Computed properties of CsGaCl3 (P-1)

The starting structure is a guess, made by putting other elements into another crystal's structure, and relaxing or resizing it with learned potentials.

Method
The geometry is from PBEsol (our DFT code, 420 eV cutoff) under symmetry constraints. Single-point runs followed with the hybrid HSE06 (our DFT code) and the hybrid DD-RSH-CAM (VASP).

Computing times, on virtual CPUs of a shared AMD EPYC server
Method | k-points | One run
PBEsol (our DFT code) | 4×4×3 | 54 s on 1 CPU
HSE06 (our DFT code) | 3×2×2 | 52 s on 1 CPU
DD-RSH-CAM (VASP) | 3×2×2 | not given
One run is the wall time to compute the 10-atom cell from scratch, at fixed geometry with those k-points, plus any analysis of its bands, orbitals and charges, which differs between methods. One run of DD-RSH-CAM (VASP) leaves out the run for its permittivity.

DD-RSH-CAM is a range-separated dielectric-dependent hybrid on PBE, with full exact exchange at short range and a share 1/ε∞ at long range. Its range is here the published mean, and isn't fitted. By the cell's electronic permittivity in r2SCAN, 1/ε∞ is 38.5%.

Properties
Property | Method and value
Band gap (eV) | PBEsol gives 3.72, HSE06 gives 5.00, DD-RSH-CAM gives 7.09
Formation energy (eV/atom) | PBEsol gives −1.560
Volume per atom (Å³) | PBEsol gives 34.01
Mean static permittivity | PBEsol gives 5.8
Bulk modulus (GPa) | PBEsol gives 8
Harmonic-mean electron mass (m_e) | PBEsol gives 0.923
Mean electronic permittivity | PBEsol gives 2.74

In PBEsol the gap is direct; the valence edge is mainly Cl p and Ga p; the conduction edge is mainly Ga s and Cl p. VdW-DF3-opt1 in the program Quantum ESPRESSO has no result, as it relaxes the crystal to another structure. Local-orbital LDA in the program SIESTA has no result, as its relaxation didn't settle in 14 steps.

Stability
At 0 K, PBEsol finds no imaginary vibration at the zone centre.

Structure
data_CsGaCl3
_symmetry_space_group_name_H-M 'P-1'
_symmetry_Int_Tables_number 2
_cell_length_a 6.19
_cell_length_b 7.113
_cell_length_c 8.334
_cell_angle_alpha 111.04
_cell_angle_beta 96.04
_cell_angle_gamma 90.57
loop_
_atom_site_label
_atom_site_fract_x
_atom_site_fract_y
_atom_site_fract_z
Cl1 0.1687 0.2759 0.168
Cl2 0.7498 0.1094 0.3474
Cl3 0.7079 0.545 0.2148
Ga1 0.0756 0.6085 0.6427
Cs1 0.2224 0.8045 0.1999